Relaxed structures from a DFT study of In on Al's site near the interface of amorphous Al2O3 on amorphous InGaZn4O7

They can include metastable forms and reference structures, such as a clean host or a free molecule. Learned potentials proposed many of the starting structures, and made any amorphous part.

A periodic cell (Al51Ga11In12O155Zn44, charge +3, net moment 1 μB), relaxed in r2SCAN:
273
Lattice="11 0 0 0 11 0 0 0 25.5228" pbc="T T T"
O 2.219 0.288 0.118
Al 3.654 1.319 0.122
Zn 0.571 1.293 0.183
O 5.593 3.887 0.22
Zn 3.653 4.324 0.165
Zn 2.456 6.833 0.174
O 8.636 7.799 0.22
Al 10.72 4.609 0.391
Zn 5.139 8.664 0.38
Ga 6.684 0.519 0.51
Zn 10.607 7.936 0.459
O 7.044 9.749 0.608
In 7.625 5.866 0.679
O 3.246 8.777 0.763
Zn 8.668 2.318 1.408
O 3.041 5.612 1.48
O 6.062 7.245 1.474
O 10.461 1.562 1.847
O 4.027 1.861 1.767
O 6.942 1.367 2.124
O 7.825 4.007 2.066
O 0.844 7.66 2.13
In 7.789 8.502 2.148
O 10.872 4.519 2.19
In 5.787 3.202 2.29
Zn 4.516 6.53 2.397
Zn 1.375 5.789 2.547
O 8.705 6.65 2.638
Zn 2.392 8.868 2.568
Zn 10.759 10.907 2.777
O 9.574 9.399 3.013
Ga 3.082 0.952 3.077
O 1.715 10.657 3.08
Zn 0.354 2.801 3.161
O 4.9 4.867 3.344
Zn 10.486 7.677 3.549
In 8.973 4.831 3.646
O 3.83 7.923 3.633
O 7.006 9.672 3.717
Zn 6.359 0.632 3.84
O 2.176 2.423 3.832
O 4.437 10.984 3.874
O 5.621 2.47 4.365
O 1.956 5.513 4.445
Zn 5.298 8.963 4.418
In 3.397 3.899 4.631
Ga 8.727 10.035 4.644
O 10.212 3.357 4.737
O 10.346 0.194 4.816
Zn 5.756 5.768 4.84
O 0.954 8.387 4.896
O 9.962 6.331 5.077
Zn 2.64 7.338 5.083
Zn 1.125 10.331 5.106
O 7.579 5.027 5.282
O 7.772 0.498 5.424
O 6.367 7.403 5.58
Zn 4.329 0.526 5.731
In 0.392 4.846 5.742
Zn 9.487 1.59 5.904
Ga 8.15 6.872 5.915
O 8.928 8.678 5.87
In 6.479 3.253 6.125
O 4.665 4.623 6.075
O 2.473 0.219 6.202
O 5.158 9.775 6.192
O 1.845 3.587 6.632
In 10.776 7.967 6.618
O 3.341 7.776 6.853
Zn 6.703 10.804 6.93
O 5.457 1.456 7.047
Zn 1.544 1.661 6.97
O 8.244 2.483 7.13
Zn 5.384 8.196 7.256
O 0.622 6.175 7.431
Zn 2.775 9.608 7.461
O 10.715 1.501 7.551
O 0.8 9.452 7.575
O 8.741 6.867 7.737
Zn 4.691 5.088 7.943
O 6.302 4.049 8.158
Zn 2.383 6.805 8.211
O 6.722 9.532 8.405
Ga 1.994 3.835 8.49
O 5.601 6.739 8.477
Zn 4.241 1.199 8.557
Zn 9.784 2.882 8.574
Zn 0.045 10.862 8.617
O 2.561 2.107 8.846
Zn 7.006 2.348 8.755
Zn 7.321 5.628 8.825
Zn 10.259 5.732 8.895
O 3.876 10.302 8.921
O 3.138 5.121 9.088
In 8.397 8.489 9.154
O 8.81 4.466 9.294
O 0.403 3.986 9.383
O 9.492 10.178 9.643
O 5.701 1.422 9.892
O 2.395 7.707 9.859
O 8.569 2.053 10.024
Zn 5.673 10.233 10.045
O 10.397 7.169 10.188
O 1.155 10.985 10.236
Zn 5.489 7.265 10.34
O 7.497 7.043 10.359
In 2.825 9.605 10.69
Ga 8.548 0.39 10.791
In 2.139 1.716 10.947
Ga 1.043 7.268 10.999
Ga 8.396 3.682 11.076
Zn 3.438 5.144 11.187
O 4.777 8.844 11.194
Ga 5.384 2.523 11.326
O 6.578 3.949 11.264
O 7.148 10.376 11.284
Zn 0.374 4.377 11.354
Zn 10.784 10.021 11.388
O 3.675 3.217 11.45
O 3.499 0.331 11.744
Zn 8.929 6.91 11.683
O 9.573 4.949 11.793
O 4.928 6.162 11.881
O 1.648 5.756 11.983
O 1.152 8.803 12.001
O 0.695 2.643 12.142
O 9.742 0.423 12.176
O 9.291 8.644 12.515
Zn 6.432 5.308 12.728
O 8.402 2.645 12.806
Zn 4.753 7.886 12.945
Zn 7.687 9.618 12.983
O 5.606 1.692 13.059
Ga 10.128 2.008 13.108
Al 4.139 0.569 13.343
O 7.952 6.233 13.576
Zn 10.84 8.527 13.599
Zn 9.615 5.298 13.764
O 3.064 7.405 13.768
Al 1.945 6.048 13.921
Zn 4.281 3.265 14.019
Ga 7.08 2.44 14.063
Zn 1.535 2.648 14.1
O 6.354 8.375 14.07
O 3.16 1.654 14.229
O 2.701 4.425 14.185
O 0.167 6.658 14.173
O 4.342 10.049 14.229
O 10.458 3.741 14.333
O 6.16 4.1 14.304
O 0.062 1.322 14.482
O 7.196 10.733 14.539
O 0.905 9.628 14.716
Al 7.522 7.318 14.924
In 2.76 8.938 15.092
Al 5.819 9.828 15.223
Al 0.183 10.989 15.526
O 7.738 1.964 15.726
O 8.995 7.743 15.822
O 1.795 6.017 15.894
Al 8.052 0.253 15.967
Al 0.157 6.707 16.018
O 9.572 10.399 15.975
O 4.552 3.286 16.097
Al 10.683 3.699 16.055
Al 2.828 4.462 16.069
Al 5.909 4.718 16.054
O 4.357 5.694 16.134
O 6.558 6.453 16.137
O 1.436 3.217 16.196
O 5.296 0.204 16.537
O 10.144 5.367 16.568
O 6.429 8.986 16.691
O 0.91 0.41 16.988
O 7.437 4.232 16.956
O 3.148 8.303 16.95
Al 9.647 8.925 16.962
Al 4.803 1.833 17.081
O 0.265 8.154 17.087
O 9.796 2.823 17.246
Al 1.57 1.897 17.418
Al 7.902 2.529 17.533
Al 3.48 6.543 17.544
Al 8.669 5.329 17.593
O 7.664 0.232 17.726
O 3.019 4.728 17.846
Al 6.388 7.517 17.808
O 3.25 1.592 17.912
Al 6.058 10.324 17.988
O 6.099 2.466 18.17
Al 1.711 8.573 18.207
O 7.802 6.613 18.446
O 5.024 6.57 18.526
O 9.298 9.492 18.614
O 1.047 2.84 18.817
O 2.32 7.043 18.783
O 2.297 10.097 18.879
Al 10.187 3.048 19.135
O 9.274 4.622 19.134
O 5.952 8.872 19.062
Al 8.872 0.228 19.242
O 8.698 2.006 19.169
O 5.103 0.232 19.328
Al 3.344 0.43 19.275
Al 2.441 3.941 19.3
Al 5.729 3.145 19.744
O 0.625 8.635 19.835
Al 9.908 8.609 20.003
O 3.904 3.137 20.075
O 6.534 4.717 20.082
O 1.344 5.089 20.14
O 10.612 0.336 20.217
Al 8.237 5.627 20.179
Al 5.306 5.976 20.172
O 9.266 7.084 20.422
Al 1.133 10.277 20.358
Al 2.321 6.675 20.463
Al 5.053 8.681 20.588
O 7.72 10.842 20.567
O 2.391 0.576 20.786
O 3.763 5.61 20.848
Al 6.085 0.417 20.907
O 10.633 3.01 20.957
O 3.334 8.284 20.999
O 5.85 2.137 21.174
O 5.939 7.241 21.241
Al 0.725 4.254 21.519
O 9.519 9.228 21.637
Al 10.757 1.416 21.711
O 5.253 10.041 21.661
Al 4.161 2.7 21.891
O 8.488 5.559 22.03
O 2.337 3.673 22.203
O 1.865 6.582 22.186
Al 9.052 7.333 22.176
Al 8.396 10.518 22.228
O 0.931 10.12 22.282
O 9.23 1.153 22.519
Al 2.348 0.346 22.578
Al 3.409 5.337 22.666
O 3.95 1.171 22.796
Al 2.996 8.096 22.769
O 4.78 4.088 22.901
O 6.828 0.371 22.986
O 1.051 1.609 23.039
O 10.89 4.771 23.014
Al 6.017 7.269 23.14
O 7.691 7.931 23.072
O 10.47 7.516 23.245
O 4.248 6.891 23.265
O 7.615 3.417 23.417
Al 9.032 4.59 23.362
Al 10.63 9.344 23.353
Al 5.067 10.612 23.399
O 3.239 9.873 23.5
Al 7.911 1.692 23.551
Al 0.813 6.37 23.671
Al 1.691 3.252 23.897
O 8.983 9.988 23.892
Al 6.113 4.231 24.052
O 5.8 8.925 24.1
O 2.369 5.117 24.201
O 1.923 7.894 24.209
O 6.566 5.908 24.261
Al 7.761 8.916 24.587
O 3.059 2.715 24.863
Al 2.144 9.57 25.04
O 5.074 0.411 25.116
O 9.127 4.772 25.145
O 0.321 9.594 25.062
O 0.439 3.169 25.204
O 8.047 1.495 25.275
O 0.396 6.167 25.453

A periodic cell (Al51Ga11In12O155Zn44, charge +4), relaxed in r2SCAN:
273
Lattice="11 0 0 0 11 0 0 0 25.5228" pbc="T T T"
O 2.223 0.281 0.137
Al 3.659 1.313 0.123
Zn 2.501 6.799 0.128
Zn 0.585 1.3 0.207
O 5.597 3.881 0.22
Zn 3.66 4.304 0.176
O 8.643 7.796 0.222
Al 10.726 4.605 0.39
Zn 5.151 8.66 0.379
Ga 6.692 0.515 0.509
Zn 10.615 7.926 0.459
O 7.05 9.744 0.605
In 7.629 5.865 0.677
O 3.253 8.757 0.761
Zn 8.67 2.318 1.408
O 3.051 5.615 1.481
O 6.065 7.238 1.479
O 4.027 1.866 1.768
O 10.465 1.566 1.857
O 6.945 1.361 2.125
O 7.827 4.008 2.066
O 0.835 7.667 2.143
In 7.793 8.5 2.146
O 10.879 4.52 2.19
In 5.794 3.199 2.287
Zn 4.521 6.53 2.405
Zn 1.375 5.8 2.537
O 8.71 6.652 2.641
Zn 2.391 8.864 2.559
Zn 10.753 10.909 2.784
O 9.569 9.401 3.025
Ga 3.08 0.961 3.076
O 1.721 10.658 3.08
Zn 0.35 2.807 3.171
O 4.889 4.857 3.352
In 8.971 4.835 3.646
Zn 10.48 7.678 3.555
O 3.828 7.925 3.639
O 6.994 9.667 3.707
Zn 6.375 0.631 3.849
O 2.173 2.424 3.842
O 4.442 0.009 3.89
O 5.667 2.471 4.358
O 1.947 5.531 4.449
Zn 5.3 8.959 4.418
In 3.369 3.915 4.647
Ga 8.72 10.038 4.649
O 10.206 3.372 4.744
O 10.343 0.199 4.82
Zn 5.75 5.766 4.843
O 0.953 8.402 4.909
O 9.952 6.35 5.086
Zn 2.637 7.354 5.092
Zn 1.128 10.349 5.089
O 7.572 5.042 5.283
O 7.759 0.491 5.412
O 6.352 7.404 5.589
Zn 4.317 0.526 5.747
In 0.382 4.863 5.747
Zn 9.472 1.599 5.91
Ga 8.144 6.879 5.921
O 8.912 8.691 5.891
In 6.494 3.259 6.131
O 4.67 4.608 6.078
O 2.462 0.216 6.214
O 5.153 9.777 6.192
O 1.84 3.593 6.627
In 10.768 7.988 6.62
O 3.341 7.789 6.872
Zn 6.703 10.809 6.922
Zn 1.524 1.666 6.96
O 5.443 1.462 7.055
O 8.233 2.491 7.147
Zn 5.374 8.202 7.262
O 0.611 6.196 7.433
Zn 2.755 9.614 7.481
O 10.708 1.497 7.56
O 0.794 9.442 7.624
O 8.717 6.867 7.748
Zn 4.671 5.076 7.948
O 6.29 4.055 8.18
Zn 2.366 6.81 8.221
O 6.689 9.533 8.405
Ga 1.975 3.832 8.489
O 5.599 6.732 8.475
Zn 4.224 1.217 8.566
Zn 9.752 2.894 8.553
Zn 0.028 10.872 8.629
Zn 6.994 2.339 8.749
Zn 7.296 5.631 8.84
O 2.532 2.1 8.854
Zn 10.241 5.746 8.886
O 3.853 10.317 8.944
O 3.119 5.121 9.085
In 8.374 8.496 9.15
O 8.784 4.493 9.309
O 0.37 4.003 9.351
O 9.47 10.183 9.64
O 5.692 1.422 9.9
O 2.396 7.709 9.874
O 8.555 2.062 10.022
Zn 5.651 10.245 10.047
O 10.385 7.167 10.201
Zn 5.47 7.267 10.338
O 1.124 10.975 10.271
O 7.484 7.052 10.367
In 2.811 9.601 10.716
Ga 8.526 0.399 10.778
In 2.133 1.714 10.962
Ga 1.036 7.261 11.004
Ga 8.377 3.677 11.081
Zn 3.43 5.139 11.201
O 4.776 8.847 11.199
Ga 5.377 2.528 11.338
O 6.564 3.957 11.274
Zn 0.363 4.376 11.321
O 7.135 10.368 11.273
O 3.666 3.212 11.43
Zn 10.751 10.014 11.408
Zn 8.927 6.904 11.683
O 3.49 0.325 11.762
O 9.566 4.935 11.788
O 4.926 6.171 11.877
O 1.636 5.743 11.964
O 1.127 8.806 12.003
O 0.682 2.655 12.124
O 9.717 0.43 12.165
O 9.297 8.68 12.473
Zn 6.432 5.324 12.733
O 8.394 2.642 12.808
Zn 4.76 7.879 12.964
Zn 7.668 9.621 12.979
O 5.602 1.704 13.074
Ga 10.13 2.017 13.104
Al 4.145 0.563 13.359
O 7.983 6.258 13.546
Zn 10.81 8.522 13.616
O 3.024 7.408 13.709
Zn 9.612 5.257 13.755
Al 1.914 6.036 13.911
Ga 7.078 2.466 14.081
Zn 1.545 2.67 14.106
Zn 4.293 3.266 14.066
O 0.123 6.643 14.11
O 6.378 8.359 14.073
O 3.167 1.653 14.245
O 2.694 4.417 14.161
O 4.351 10.028 14.226
O 10.44 3.695 14.344
O 6.164 4.131 14.306
O 0.138 1.273 14.398
O 7.202 10.723 14.539
O 0.898 9.589 14.74
Al 7.575 7.32 14.938
In 2.764 8.9 15.084
Al 5.829 9.813 15.23
Al 0.207 10.991 15.508
O 7.733 1.96 15.73
O 1.708 6.012 15.838
O 9.111 7.782 15.754
Al 8.052 0.251 15.97
Al 0.069 6.74 15.972
O 9.592 10.434 15.981
O 4.575 3.277 16.1
Al 10.687 3.729 16.071
Al 2.843 4.521 16.063
Al 5.875 4.795 16.054
O 4.298 5.721 16.053
O 1.439 3.242 16.189
O 6.702 6.444 16.172
O 5.303 0.183 16.538
O 10.076 5.379 16.532
O 6.483 8.979 16.685
O 3.166 8.292 16.94
O 0.92 0.447 16.97
O 7.383 4.206 16.992
Al 9.688 8.955 16.96
Al 4.817 1.823 17.077
O 0.282 8.15 17.098
O 9.797 2.824 17.238
Al 1.591 1.931 17.411
Al 7.896 2.523 17.54
Al 3.541 6.525 17.526
Al 8.613 5.326 17.58
O 7.673 0.219 17.729
Al 6.428 7.496 17.791
O 3.262 1.592 17.911
O 2.998 4.728 17.855
Al 6.071 10.307 17.986
O 6.1 2.425 18.193
Al 1.732 8.545 18.193
O 5.073 6.522 18.498
O 7.823 6.618 18.501
O 9.325 9.486 18.619
O 1.048 2.844 18.82
O 2.386 7.041 18.779
O 2.274 10.102 18.838
O 5.941 8.848 19.047
Al 10.188 3.051 19.126
O 9.268 4.613 19.113
Al 8.882 0.217 19.244
O 8.713 1.993 19.165
O 5.104 0.205 19.327
Al 3.346 0.415 19.257
Al 2.432 3.953 19.304
Al 5.73 3.145 19.748
O 0.658 8.605 19.846
Al 9.937 8.588 20.002
O 3.903 3.156 20.085
O 6.544 4.706 20.094
O 1.341 5.105 20.145
O 10.626 0.326 20.223
Al 8.258 5.623 20.175
Al 5.324 5.971 20.167
O 9.323 7.056 20.436
Al 1.141 10.261 20.358
Al 2.318 6.687 20.46
Al 5.061 8.68 20.586
O 7.723 10.834 20.564
O 2.414 0.542 20.777
Al 6.088 0.411 20.902
O 3.772 5.627 20.851
O 10.631 3.018 20.954
O 3.337 8.297 20.996
O 5.844 2.128 21.174
O 5.942 7.242 21.241
Al 0.719 4.265 21.519
O 9.528 9.22 21.63
Al 10.756 1.423 21.701
O 5.26 10.038 21.664
Al 4.168 2.699 21.894
O 8.484 5.558 22.035
O 2.332 3.688 22.21
O 1.872 6.587 22.191
Al 9.061 7.328 22.178
Al 8.404 10.514 22.223
O 0.952 10.094 22.282
O 9.234 1.15 22.515
Al 2.357 0.334 22.571
Al 3.414 5.341 22.665
O 3.951 1.17 22.799
Al 2.996 8.106 22.764
O 4.781 4.089 22.903
O 6.835 0.366 22.989
O 1.06 1.6 23.02
O 10.89 4.776 23.019
Al 6.023 7.27 23.138
O 7.698 7.93 23.07
O 4.248 6.9 23.267
O 10.472 7.514 23.254
Al 10.639 9.339 23.347
O 7.618 3.413 23.421
Al 9.031 4.589 23.364
Al 5.078 10.609 23.402
O 3.248 9.872 23.509
Al 7.918 1.687 23.552
Al 0.808 6.367 23.669
Al 1.69 3.234 23.89
O 8.995 9.984 23.889
Al 6.116 4.23 24.051
O 5.808 8.922 24.1
O 2.386 5.125 24.21
O 1.925 7.894 24.212
O 6.566 5.909 24.262
Al 7.77 8.914 24.585
O 3.056 2.706 24.862
Al 2.154 9.568 25.047
O 5.08 0.407 25.12
O 9.133 4.773 25.146
O 0.331 9.58 25.06
O 0.441 3.164 25.198
O 8.058 1.489 25.277
O 0.412 6.162 25.458

A periodic cell (Al51Ga11In12O155Zn44, charge -1, net moment 1 μB), relaxed in r2SCAN:
273
Lattice="11 0 0 0 11 0 0 0 25.5228" pbc="T T T"
Al 3.608 1.337 0.047
Zn 3.55 4.378 0.07
Zn 0.534 1.308 0.226
O 5.5 3.874 0.171
O 8.549 7.737 0.173
Al 10.66 4.558 0.364
Zn 2.213 6.97 0.42
Zn 5.071 8.622 0.397
Ga 6.628 0.482 0.523
Zn 10.494 7.885 0.474
O 6.994 9.713 0.588
In 7.542 5.79 0.685
O 3.192 8.841 0.802
Zn 8.601 2.279 1.443
O 2.973 5.584 1.45
O 5.987 7.185 1.43
O 3.94 1.852 1.701
O 10.401 1.523 1.833
O 6.859 1.345 2.124
O 7.732 3.955 2.06
O 10.832 4.447 2.148
O 0.867 7.579 2.084
In 7.733 8.425 2.135
In 5.678 3.172 2.29
Zn 4.45 6.492 2.399
O 8.657 6.558 2.543
Zn 1.339 5.661 2.603
Zn 2.355 8.879 2.658
Zn 10.713 10.865 2.807
O 9.536 9.323 2.963
O 1.665 10.662 3.016
Ga 3.039 0.933 3.056
Zn 0.317 2.743 3.176
O 4.852 4.85 3.334
Zn 10.493 7.658 3.536
In 8.929 4.784 3.635
O 3.788 7.887 3.627
O 6.954 9.571 3.662
O 2.146 2.41 3.801
O 4.406 10.949 3.792
Zn 6.32 0.598 3.851
O 5.468 2.473 4.396
Zn 5.245 8.959 4.431
O 1.933 5.447 4.46
Ga 8.653 9.997 4.619
O 10.175 3.326 4.71
In 3.403 3.821 4.702
O 10.285 0.139 4.79
Zn 5.733 5.741 4.831
O 0.939 8.366 4.831
O 9.94 6.304 5.017
Zn 2.605 7.265 5.086
Zn 1.027 10.312 5.229
O 7.556 4.994 5.271
O 7.676 0.432 5.352
O 6.364 7.383 5.539
Zn 4.326 0.57 5.658
In 0.355 4.797 5.764
O 8.92 8.644 5.848
Zn 9.444 1.585 5.886
Ga 8.138 6.844 5.892
O 2.476 0.255 6.137
O 4.662 4.651 6.1
In 6.461 3.233 6.176
O 5.042 9.765 6.201
O 1.874 3.574 6.64
In 10.779 7.946 6.592
O 3.281 7.712 6.829
Zn 6.644 10.799 6.898
O 5.419 1.458 7.034
Zn 1.546 1.65 6.986
O 8.217 2.459 7.143
Zn 5.362 8.133 7.204
Zn 2.902 9.616 7.345
O 0.597 6.166 7.428
O 0.826 9.512 7.416
O 10.733 1.478 7.562
O 8.734 6.827 7.713
Zn 4.692 5.103 7.978
O 6.263 4.023 8.221
Zn 2.365 6.794 8.228
O 6.758 9.621 8.416
Zn 9.738 2.866 8.513
Ga 2.005 3.826 8.504
O 5.608 6.75 8.498
Zn 4.257 1.185 8.558
Zn 0.077 10.838 8.591
Zn 7.03 2.327 8.767
Zn 7.32 5.604 8.813
O 2.577 2.101 8.866
Zn 10.272 5.707 8.918
O 3.866 10.299 8.91
O 3.131 5.116 9.128
In 8.348 8.476 9.059
O 8.818 4.455 9.331
O 0.421 3.979 9.4
O 9.518 10.113 9.631
O 5.711 1.413 9.909
O 2.402 7.686 9.883
Zn 5.69 10.227 10.047
O 8.614 2.026 10.078
O 10.472 7.13 10.225
O 1.166 10.946 10.232
Zn 5.529 7.269 10.347
O 7.535 7.067 10.365
In 2.856 9.591 10.664
Ga 8.557 0.328 10.758
In 2.156 1.686 10.939
Ga 8.449 3.676 11.078
Ga 1.101 7.229 11.069
Zn 3.473 5.12 11.206
O 4.785 8.827 11.216
Ga 5.416 2.507 11.344
Zn 10.781 9.891 11.296
O 7.134 10.42 11.347
O 6.641 3.898 11.354
Zn 0.398 4.36 11.353
O 3.705 3.192 11.475
O 3.524 0.322 11.741
Zn 8.98 6.912 11.651
O 9.608 4.944 11.822
O 4.981 6.119 11.891
O 1.678 5.708 12.039
O 1.19 8.79 12.04
O 0.686 2.597 12.124
O 9.757 0.298 12.159
O 9.311 8.617 12.537
Zn 6.487 5.305 12.761
O 8.52 2.675 12.921
Zn 4.792 7.828 12.935
Ga 10.172 1.847 13.005
Zn 7.701 9.59 12.983
O 5.639 1.702 13.116
Al 4.145 0.6 13.338
O 8.008 6.228 13.618
Zn 10.848 8.619 13.635
O 3.075 7.391 13.734
Zn 9.666 5.313 13.766
Al 1.971 6.027 13.984
Ga 7.136 2.454 14.114
Zn 1.513 2.774 14.124
Zn 4.31 3.248 14.054
O 6.371 8.333 14.091
O 3.108 1.668 14.183
O 2.77 4.432 14.232
O 0.247 6.783 14.219
O 4.382 10.083 14.211
O 6.208 4.098 14.341
O 10.812 4.037 14.417
O 10.98 1.481 14.552
O 7.248 10.663 14.599
O 0.92 9.801 14.703
In 2.748 8.985 14.936
Al 7.595 7.327 14.96
Al 5.828 9.783 15.22
Al 0.224 0.146 15.577
O 7.747 1.92 15.803
O 9.067 7.889 15.803
Al 8.05 0.213 16.035
Al 5.913 4.809 16.047
O 4.362 5.708 16.045
O 1.822 6.021 15.969
Al 0.199 6.757 16.03
O 4.59 3.239 16.131
Al 10.827 3.871 16.134
Al 2.987 4.452 16.141
O 9.646 10.513 16.075
O 6.833 6.412 16.234
O 1.536 3.273 16.287
O 5.323 0.178 16.551
O 10.124 5.501 16.656
O 6.334 8.914 16.697
O 3.241 8.373 16.802
O 0.956 0.547 17.039
O 7.397 4.202 16.992
Al 9.745 8.998 16.969
Al 4.85 1.802 17.113
O 0.362 8.242 17.052
O 9.86 2.949 17.224
Al 3.511 6.503 17.445
Al 1.645 2.012 17.53
Al 7.968 2.592 17.527
Al 8.562 5.399 17.566
O 7.672 0.004 17.777
Al 6.405 7.467 17.8
O 3.076 4.722 17.943
O 3.302 1.546 17.959
Al 1.894 8.619 17.965
Al 6.029 10.24 17.985
O 6.167 2.365 18.217
O 5.022 6.555 18.471
O 7.77 6.617 18.591
O 2.376 7.124 18.684
O 9.465 9.423 18.677
O 1.094 2.929 18.935
O 2.203 10.057 18.883
O 8.811 1.893 19.05
Al 10.205 3.082 19.096
O 9.149 4.57 19.117
O 5.955 8.82 19.089
Al 8.904 0.131 19.235
O 5.07 0.139 19.346
Al 3.314 0.367 19.284
Al 2.498 4.177 19.491
Al 5.724 3.094 19.74
O 3.924 3.094 20.119
O 6.442 4.685 20.082
O 1.118 5.264 20.103
Al 5.179 5.922 20.107
O 0.72 8.415 20.127
Al 9.987 8.5 20.073
Al 8.167 5.622 20.173
O 10.658 0.244 20.282
Al 2.011 6.923 20.383
O 9.341 6.981 20.483
Al 1.164 10.153 20.454
Al 5.021 8.632 20.584
O 7.745 10.81 20.574
O 3.557 5.564 20.668
O 2.429 0.437 20.826
Al 6.09 0.336 20.881
O 10.514 3.014 20.944
O 3.293 8.318 21.002
O 5.887 2.061 21.165
O 5.843 7.152 21.209
Al 0.558 4.329 21.451
Al 10.722 1.421 21.683
O 9.508 9.177 21.655
O 5.28 9.974 21.673
Al 4.228 2.62 21.866
O 8.357 5.543 22.041
O 2.179 3.733 22.069
O 1.814 6.628 22.171
Al 9.019 7.289 22.206
Al 8.394 10.475 22.242
O 0.937 10.051 22.381
O 9.215 1.122 22.538
Al 3.273 5.316 22.54
Al 2.331 0.311 22.62
O 3.948 1.135 22.796
O 4.701 4.072 22.825
Al 2.963 8.055 22.78
O 6.822 0.307 23.005
O 1.04 1.604 22.954
O 10.769 4.791 22.981
O 7.62 7.934 23.015
Al 5.963 7.207 23.103
O 4.198 6.811 23.181
O 10.427 7.48 23.289
O 7.533 3.366 23.399
Al 8.935 4.569 23.357
Al 10.605 9.295 23.404
Al 5.055 10.546 23.404
O 3.245 9.826 23.503
Al 7.878 1.649 23.566
Al 0.805 6.339 23.691
Al 1.628 3.248 23.801
O 8.954 9.937 23.909
Al 6.023 4.204 24.013
O 2.258 5.074 24.107
O 5.738 8.851 24.107
O 6.528 5.865 24.213
O 1.927 7.847 24.256
Al 7.69 8.876 24.572
O 3.018 2.729 24.764
Al 2.107 9.554 25.035
O 5.034 0.392 25.095
O 0.383 3.142 25.128
O 9.055 4.712 25.134
O 0.283 9.521 25.11
O 7.997 1.461 25.287
O 0.316 6.127 25.444
O 2.16 0.315 25.476
